Relaxed structures: Fm-3m Na2S(111) on P63/mmc SrIn2P2(0001)

3 cells of Na2S(111) on 4 of SrIn2P2(0001), with [11-2] along [11-20]; the film is strained by +3.6% and +3.6% in the plane and −2.0% along its normal. The learned potential PET-MAD placed the film on the substrate, for up to three pairs of terminations. DFT then relaxed up to 6 Å on each side of the interface, with the rest of the substrate held and the rest of the film rigid, and the same atoms of each slab alone.

The interface (24 In, 30 Na, 24 P, 15 S and 12 Sr atoms), relaxed in r2SCAN+rVV10:
105
Lattice="8.2152 0 0 -4.1076 7.1145 0 0 0 56" pbc="T T F"
In 2.053 1.188 6.788
In 6.161 1.188 6.788
In 0 4.745 6.788
In 4.107 4.745 6.788
P 0 2.374 8
P 4.108 2.374 8
P -2.054 5.932 8
P 2.054 5.932 8
Sr 0 0.002 9.928
Sr 4.108 0.002 9.928
Sr -2.054 3.559 9.928
Sr 2.054 3.559 9.928
P 2.054 1.186 11.911
P 6.161 1.186 11.911
P 0 4.743 11.911
P 4.108 4.743 11.911
In 0 2.372 13.045
In 4.108 2.372 13.045
In -2.054 5.929 13.045
In 2.054 5.929 13.045
In 0 2.372 15.824
In 4.108 2.372 15.824
In -2.054 5.929 15.824
In 2.054 5.929 15.824
P 2.054 1.186 16.958
P 6.161 1.186 16.958
P 0 4.743 16.958
P 4.108 4.743 16.958
Sr 0 0 18.904
Sr 4.108 0 18.904
Sr -2.054 3.557 18.904
Sr 2.054 3.557 18.904
P 0 2.372 20.851
P 4.108 2.372 20.851
P -2.054 5.929 20.851
P 2.054 5.929 20.851
In 2.054 1.186 21.985
In 6.161 1.186 21.985
In 0 4.743 21.985
In 4.108 4.743 21.985
In 2.054 1.186 24.764
In 6.161 1.186 24.764
In 0 4.743 24.764
In 4.108 4.743 24.764
P 0 2.372 25.898
P 4.108 2.372 25.898
P -2.054 5.929 25.898
P 2.054 5.929 25.898
Sr 2.03 3.533 27.796
Sr 0.033 7.097 27.834
Sr 4.098 7.096 27.829
Sr 6.1 3.6 27.908
P 2.118 1.083 29.568
P 6.269 1.313 29.942
P -0.048 4.717 29.922
P 3.892 4.725 29.866
In 0.357 2.323 30.84
In 1.901 6.083 30.875
In 3.973 2.265 31.058
In -2.291 5.829 31.119
Na 6.338 2.099 32.938
Na 2.893 4.141 33.117
Na 2.91 0.189 33.192
S 0.848 2.136 33.489
S 1.484 6.508 33.572
S 5.365 4.351 34.245
Na 4.088 6.716 34.533
Na -0.213 4.431 34.57
Na 4.236 2.096 34.908
Na 1.166 2.022 36.533
Na 1.336 6.633 36.56
Na 5.386 4.411 36.838
S 3.949 1.907 37.519
S -0.059 4.366 37.496
S 3.985 6.787 37.485
Na 6.733 1.98 38.392
Na 2.625 4.352 38.392
Na -1.482 6.723 38.392
Na 3.994 1.98 40.279
Na -0.114 4.351 40.279
Na 3.994 6.723 40.279
S 6.734 1.981 41.167
S 2.626 4.353 41.167
S -1.481 6.724 41.167
Na 1.256 1.98 42.055
Na 5.364 4.352 42.055
Na 1.256 6.723 42.055
Na 6.733 1.98 43.941
Na 2.625 4.351 43.941
Na -1.483 6.723 43.941
S 1.257 1.981 44.83
S 5.365 4.353 44.83
S 1.257 6.724 44.83
Na 3.991 1.979 45.715
Na -0.116 4.35 45.715
Na 3.991 6.722 45.715
Na 1.26 1.982 47.583
Na 5.367 4.353 47.583
Na 1.26 6.725 47.583
S 3.999 1.982 48.505
S -0.108 4.354 48.505
S 3.999 6.725 48.505
Na 6.735 1.981 49.272
Na 2.628 4.352 49.272
Na -1.48 6.724 49.272

The strained slab of Fm-3m Na2S(111) alone (30 Na and 15 S atoms), relaxed in r2SCAN+rVV10:
45
Lattice="8.2152 0 0 -4.1076 7.1145 0 0 0 30.24" pbc="T T F"
Na 6.719 1.966 7.023
Na 2.612 4.337 7.023
Na -1.496 6.708 7.023
S 1.245 1.964 7.789
S 5.352 4.336 7.789
S 1.245 6.707 7.789
Na 3.983 1.964 8.714
Na -0.125 4.335 8.714
Na 3.983 6.707 8.714
Na 1.242 1.965 10.577
Na 5.349 4.337 10.577
Na 1.242 6.708 10.577
S 3.981 1.966 11.466
S -0.127 4.337 11.466
S 3.981 6.709 11.466
Na 6.72 1.966 12.337
Na 2.612 4.337 12.337
Na -1.496 6.709 12.337
Na 3.981 1.965 14.224
Na -0.127 4.337 14.224
Na 3.981 6.708 14.224
S 6.72 1.966 15.112
S 2.613 4.338 15.112
S -1.495 6.709 15.112
Na 1.243 1.966 16
Na 5.35 4.337 16
Na 1.243 6.709 16
Na 6.719 1.965 17.887
Na 2.611 4.337 17.887
Na -1.496 6.708 17.887
S 1.244 1.966 18.775
S 5.351 4.338 18.775
S 1.244 6.709 18.775
Na 3.978 1.964 19.66
Na -0.13 4.335 19.66
Na 3.978 6.707 19.66
Na 1.246 1.967 21.528
Na 5.354 4.338 21.528
Na 1.246 6.71 21.528
S 3.986 1.967 22.45
S -0.122 4.339 22.45
S 3.986 6.71 22.45
Na 6.722 1.966 23.217
Na 2.614 4.338 23.217
Na -1.493 6.709 23.217
